Relaxed structures: AgZn2AlSe4

In AgZn2AlSe4, one Al atom in 5 was replaced by Ni or Ga. All runs used one cell of 40 atoms, in which the atoms and the lattice relaxed.

Ni substituting for Al in AgZn2AlSe4 (I-42m), 1 in 5, spin-polarized, relaxed in HSE06:
{"group": "I-4", "cell": {"a": 13.016, "c": 11.262}, "sites": [["Ag", "2a", 0, 0, 0], ["Ag", "8g", 0.0998, 0.2975, 0.4981], ["Al", "8g", 0.0998, 0.3004, 0], ["Ni", "2b", 0, 0, 0.5], ["Se", "8g", 0.0403, 0.6534, 0.128], ["Se", "8g", 0.0455, 0.1362, 0.3726], ["Se", "8g", 0.0534, 0.161, 0.8721], ["Se", "8g", 0.06, 0.6469, 0.6276], ["Se", "8g", 0.2393, 0.2539, 0.128], ["Zn", "2c", 0, 0.5, 0.25], ["Zn", "2d", 0, 0.5, 0.75], ["Zn", "8g", 0.0992, 0.8008, 0.2505], ["Zn", "8g", 0.1003, 0.8007, 0.7497]]}

Ni substituting for Al in AgZn2AlSe4 (I-42m), 1 in 5, spin-polarized, relaxed in PBEsol:
{"group": "I-4", "cell": {"a": 12.794, "c": 11.238}, "sites": [["Ag", "2a", 0, 0, 0], ["Ag", "8g", 0.0993, 0.2955, 0.4955], ["Al", "8g", 0.1, 0.3008, 0.9995], ["Ni", "2b", 0, 0, 0.5], ["Se", "8g", 0.043, 0.6525, 0.1281], ["Se", "8g", 0.0458, 0.1355, 0.3733], ["Se", "8g", 0.0527, 0.1588, 0.8715], ["Se", "8g", 0.0568, 0.6483, 0.628], ["Se", "8g", 0.2423, 0.2538, 0.128], ["Zn", "2c", 0, 0.5, 0.25], ["Zn", "2d", 0, 0.5, 0.75], ["Zn", "8g", 0.0974, 0.8012, 0.2512], ["Zn", "8g", 0.1013, 0.8017, 0.7497]]}

Ni substituting for Al in AgZn2AlSe4 (I-42m), 1 in 5, spin-polarized, relaxed in r2SCAN:
{"group": "I-4", "cell": {"a": 12.954, "c": 11.21}, "sites": [["Ag", "2a", 0, 0, 0], ["Ag", "8g", 0.0996, 0.2974, 0.4967], ["Al", "8g", 0.0999, 0.3001, 0.9997], ["Ni", "2b", 0, 0, 0.5], ["Se", "8g", 0.0404, 0.6535, 0.1287], ["Se", "8g", 0.0457, 0.1364, 0.373], ["Se", "8g", 0.0533, 0.1604, 0.871], ["Se", "8g", 0.0594, 0.6471, 0.628], ["Se", "8g", 0.24, 0.2536, 0.1283], ["Zn", "2c", 0, 0.5, 0.25], ["Zn", "2d", 0, 0.5, 0.75], ["Zn", "8g", 0.0986, 0.8009, 0.2515], ["Zn", "8g", 0.1006, 0.8012, 0.7491]]}

Ga substituting for Al in AgZn2AlSe4 (I-42m), 1 in 5, relaxed in HSE06:
{"group": "I-4", "cell": {"a": 13.063, "c": 11.248}, "sites": [["Ag", "2a", 0, 0, 0], ["Ag", "8g", 0.1, 0.3005, 0.4999], ["Al", "8g", 0.1003, 0.3001, 0], ["Ga", "2b", 0, 0, 0.5], ["Se", "8g", 0.039, 0.6536, 0.128], ["Se", "8g", 0.0469, 0.1405, 0.3711], ["Se", "8g", 0.0536, 0.1608, 0.8723], ["Se", "8g", 0.0606, 0.6465, 0.6281], ["Se", "8g", 0.2395, 0.2536, 0.1279], ["Zn", "2c", 0, 0.5, 0.25], ["Zn", "2d", 0, 0.5, 0.75], ["Zn", "8g", 0.0999, 0.7998, 0.7503], ["Zn", "8g", 0.1001, 0.8001, 0.2497]]}

Ga substituting for Al in AgZn2AlSe4 (I-42m), 1 in 5, relaxed in PBEsol:
{"group": "I-4", "cell": {"a": 12.874, "c": 11.207}, "sites": [["Ag", "2a", 0, 0, 0], ["Ag", "8g", 0.1001, 0.3007, 0.4997], ["Al", "8g", 0.1003, 0.3, 0], ["Ga", "2b", 0, 0, 0.5], ["Se", "8g", 0.0411, 0.653, 0.1286], ["Se", "8g", 0.0477, 0.1428, 0.3711], ["Se", "8g", 0.0528, 0.1585, 0.8718], ["Se", "8g", 0.0583, 0.6472, 0.6284], ["Se", "8g", 0.2419, 0.2528, 0.1284], ["Zn", "2c", 0, 0.5, 0.25], ["Zn", "2d", 0, 0.5, 0.75], ["Zn", "8g", 0.0999, 0.8, 0.7501], ["Zn", "8g", 0.1, 0.8002, 0.25]]}

Ga substituting for Al in AgZn2AlSe4 (I-42m), 1 in 5, relaxed in r2SCAN:
{"group": "I-4", "cell": {"a": 13.002, "c": 11.208}, "sites": [["Ag", "2a", 0, 0, 0], ["Ag", "8g", 0.1001, 0.3005, 0.4998], ["Al", "8g", 0.1003, 0.3001, 0], ["Ga", "2b", 0, 0, 0.5], ["Se", "8g", 0.0394, 0.6535, 0.1287], ["Se", "8g", 0.047, 0.1409, 0.3707], ["Se", "8g", 0.0535, 0.1604, 0.8716], ["Se", "8g", 0.0602, 0.6466, 0.6286], ["Se", "8g", 0.2399, 0.2534, 0.1286], ["Zn", "2c", 0, 0.5, 0.25], ["Zn", "2d", 0, 0.5, 0.75], ["Zn", "8g", 0.0998, 0.7999, 0.7502], ["Zn", "8g", 0.1001, 0.8002, 0.2499]]}
